Relaxed point defects in Ra3Ge2Si2Se (Ima2)

Each is one defect in a periodic cell, named by the atoms that it adds and removes. Nearby atoms may have rearranged, and its site needn't be the most stable one. Unless it was free, the lattice is the bulk crystal's, which may come from another functional.

One Se vacancy (Ge16Ra24Se7Si16), relaxed in r2SCAN+rVV10:
63
Lattice="0 -8.9883 8.9837 0 8.9883 8.9837 -13.0697 0 17.9675" pbc="T T T"
Si -0.822 0.857 3.615
Ge -0.836 -0.942 5.407
Si -0.823 -5.358 8.115
Si -0.817 3.65 8.113
Ra -6.538 0 9.012
Se -3.267 -0.008 8.975
Ge -0.837 -3.563 9.911
Ge -0.841 5.441 9.911
Ra -3.267 2.882 10.588
Ra -3.267 -1.589 11.878
Si -7.37 -0.86 12.615
Si -5.717 0.858 12.617
Si -0.818 0.858 12.617
Ra -6.537 -4.494 13.503
Se -3.267 -4.484 13.468
Ra -6.536 4.493 13.506
Se -3.267 4.504 13.468
Ge -5.693 -0.941 14.408
Ge -0.842 -0.941 14.408
Ge -7.393 0.932 14.42
Ra -3.267 -7.375 15.076
Ra -9.802 -1.606 15.095
Ra -3.267 1.617 15.082
Ra -3.267 -2.903 16.367
Ra -9.802 2.891 16.381
Ra -3.267 6.082 16.37
Si -5.718 -5.339 17.097
Si -7.375 -3.62 17.106
Si -5.712 3.63 17.099
Si -7.369 5.343 17.096
Ra -13.047 -0.001 17.996
Ra -6.558 -0.001 17.996
Se -3.267 -0.01 17.961
Ge -7.388 -5.425 18.896
Ge -5.694 -3.547 18.895
Ge -7.394 3.537 18.886
Ge -5.698 5.425 18.894
Ra -9.802 -2.867 19.568
Ra -3.267 2.878 19.574
Ra -9.802 1.582 20.848
Ra -3.267 -1.591 20.86
Si -12.23 -0.851 21.574
Si -7.375 -0.851 21.574
Si -5.713 0.857 21.582
Ra -13.068 -4.496 22.49
Se -9.802 -4.505 22.452
Ra -13.068 4.494 22.487
Se -9.802 4.487 22.454
Ge -5.699 -0.942 23.374
Ge -12.217 0.942 23.376
Ge -7.388 0.942 23.376
Ra -9.802 -1.623 24.07
Ra -9.802 2.899 25.346
Si -12.235 -3.645 26.08
Si -12.23 5.368 26.09
Se -9.802 0.01 26.945
Ra -13.067 0 26.98
Ge -12.211 -5.452 27.87
Ge -12.216 3.564 27.88
Ra -9.802 -2.875 28.563
Ra -9.802 1.595 29.841
Si -12.235 -0.86 30.583
Ge -12.211 0.932 32.387
